Relaxed structures: F-43m NiMnSb(111) on P63/mmc Sc2O2S(0001)

3 cells of NiMnSb(111) on 4 of Sc2O2S(0001), with [1-21] along [11-20]; the film is strained by −1.8% and −1.8% in the plane and +2.0% along its normal. The learned potential PET-MAD placed the film on the substrate, for up to three pairs of terminations. DFT then relaxed up to 6 Å on each side of the interface, with the rest of the substrate held and the rest of the film rigid, and the same atoms of each slab alone.

The interface (12 Mn, 12 Ni, 24 O, 12 S, 12 Sb and 24 Sc atoms), relaxed in r2SCAN+rVV10:
96
Lattice="7.0548 0 0 -3.5274 6.1096 0 0 0 44.8" pbc="T T F"
O -0.003 2.038 6.762
O 3.525 2.038 6.762
O -1.766 5.092 6.762
O 1.761 5.092 6.762
Sc 1.759 1.018 7.339
Sc 5.287 1.018 7.339
Sc -0.004 4.072 7.339
Sc 3.523 4.072 7.339
S 1.76 3.054 9.122
S 5.287 3.054 9.122
S -0.004 6.109 9.122
S 3.523 6.109 9.122
Sc 1.76 1.016 10.91
Sc 5.288 1.016 10.91
Sc -0.003 4.071 10.91
Sc 3.524 4.071 10.91
O -0.004 2.036 11.426
O 3.523 2.036 11.426
O -1.768 5.091 11.426
O 1.76 5.091 11.426
O 1.764 1.018 13.056
O 5.291 1.018 13.056
O 0 4.073 13.056
O 3.527 4.073 13.056
Sc 0 2.036 13.58
Sc 3.527 2.036 13.58
Sc -1.764 5.091 13.58
Sc 1.764 5.091 13.58
S 0 0 15.372
S 3.527 0 15.372
S -1.764 3.055 15.372
S 1.764 3.055 15.372
Sc 0 2.036 17.165
Sc 3.527 2.036 17.165
Sc -1.764 5.091 17.165
Sc 1.764 5.091 17.165
O 1.764 1.018 17.689
O 5.291 1.018 17.689
O 0 4.073 17.689
O 3.527 4.073 17.689
O 0.001 2.035 19.321
O 3.532 2.024 19.316
O -1.755 5.098 19.316
O 1.754 5.092 19.316
Sc 1.769 1.02 19.843
Sc 5.294 1.011 19.844
Sc -0.004 4.073 19.843
Sc 3.529 4.072 19.83
S 1.785 3.053 21.611
S 5.281 3.066 21.612
S 3.522 6.087 21.612
S 0.003 6.104 21.7
Sc 3.531 4.065 23.38
Sc 5.408 0.884 23.462
Sc 1.816 1.17 23.452
Sc -0.16 4.026 23.455
O 0.003 2.028 23.86
O 3.811 2.093 24.043
O 1.683 4.808 24.043
O -1.964 5.297 24.046
Mn 4.58 2.09 25.965
Mn 1.271 4.165 25.965
Mn -2.343 5.998 25.963
Ni 5.868 0.055 26.798
Ni 2.308 2.023 26.796
Ni -1.143 4.065 26.794
Sb -0.008 2.048 27.626
Sb 3.519 0.011 27.678
Sb 3.521 4.084 27.689
Mn 5.872 0.022 29.356
Mn 2.335 2.048 29.355
Mn -1.178 4.082 29.356
Ni 3.519 0.016 30.244
Ni -0.008 2.053 30.226
Ni 3.52 4.089 30.245
Sb 1.168 0.016 31.112
Sb 4.696 2.053 31.112
Sb 1.168 4.089 31.112
Mn 3.52 0.016 32.84
Mn -0.008 2.053 32.84
Mn 3.52 4.089 32.84
Ni 1.168 0.016 33.703
Ni 4.696 2.053 33.703
Ni 1.168 4.089 33.703
Sb 5.871 0.016 34.567
Sb 2.344 2.053 34.567
Sb -1.183 4.089 34.567
Mn 1.168 0.016 36.294
Mn 4.696 2.053 36.294
Mn 1.168 4.089 36.294
Ni 5.871 0.016 37.158
Ni 2.344 2.053 37.158
Ni -1.183 4.089 37.158
Sb 3.52 0.016 38.022
Sb -0.008 2.053 38.022
Sb 3.52 4.089 38.022

The strained slab of F-43m NiMnSb(111) alone (12 Mn, 12 Ni and 12 Sb atoms), relaxed in r2SCAN+rVV10:
36
Lattice="7.0548 0 0 -3.5274 6.1096 0 0 0 25.6" pbc="T T F"
Mn 1.161 0.014 6.783
Mn 4.688 2.051 6.783
Mn 1.161 4.087 6.783
Ni 5.864 0.014 7.632
Ni 2.336 2.05 7.632
Ni -1.191 4.087 7.632
Sb 3.512 0.014 8.483
Sb -0.015 2.051 8.483
Sb 3.512 4.088 8.483
Mn 5.864 0.014 10.181
Mn 2.336 2.051 10.181
Mn -1.191 4.087 10.181
Ni 3.513 0.015 11.061
Ni -0.015 2.052 11.061
Ni 3.513 4.089 11.061
Sb 1.162 0.016 11.936
Sb 4.689 2.053 11.936
Sb 1.162 4.089 11.936
Mn 3.513 0.016 13.664
Mn -0.014 2.053 13.664
Mn 3.513 4.089 13.664
Ni 1.162 0.016 14.527
Ni 4.689 2.053 14.527
Ni 1.162 4.089 14.527
Sb 5.865 0.016 15.391
Sb 2.337 2.053 15.391
Sb -1.19 4.089 15.391
Mn 1.162 0.016 17.118
Mn 4.689 2.053 17.118
Mn 1.162 4.089 17.118
Ni 5.865 0.016 17.982
Ni 2.337 2.053 17.982
Ni -1.19 4.089 17.982
Sb 3.513 0.016 18.846
Sb -0.014 2.053 18.846
Sb 3.513 4.089 18.846
